Relaxed crystal structures

Li4GaCr3O8 (P2/m), relaxed in r2SCAN+U:
{"group": "P2/m", "cell": {"a": 5.023, "b": 5.819, "c": 5.077, "beta": 109.24}, "sites": [["Li", "1a", 0, 0, 0], ["Li", "1b", 0, 0.5, 0], ["Li", "2j", 0.5, 0.2499, 0], ["Ga", "1g", 0.5, 0, 0.5], ["Cr", "1h", 0.5, 0.5, 0.5], ["Cr", "2k", 0, 0.2494, 0.5], ["O", "2m", 0.2438, 0, 0.7264], ["O", "2n", 0.2404, 0.5, 0.7261], ["O", "4o", 0.2589, 0.249, 0.2737]]}

RbCrO2 (R-3m), relaxed in r2SCAN+U:
{"group": "R-3m", "cell": {"a": 3.113, "c": 18.637}, "sites": [["Rb", "3a", 0, 0, 0], ["Cr", "3b", 0, 0, 0.5], ["O", "6c", 0, 0, 0.2199]]}

Ag2ScCrO4 (R-3m), relaxed in r2SCAN+U:
{"group": "R-3m", "cell": {"a": 3.103, "c": 37.116}, "sites": [["Cr", "3a", 0, 0, 0], ["Sc", "3b", 0, 0, 0.5], ["Ag", "6c", 0, 0, 0.2515], ["O", "6c", 0, 0, 0.1954], ["O", "6c", 0, 0, 0.3077]]}

RbCrO2 (P63/mmc), relaxed in r2SCAN+U:
{"group": "P6_3/mmc", "cell": {"a": 3.113, "c": 12.405}, "sites": [["Cr", "2a", 0, 0, 0], ["Rb", "2d", "1/3", "2/3", 0.75], ["O", "4f", "1/3", "2/3", 0.08]]}
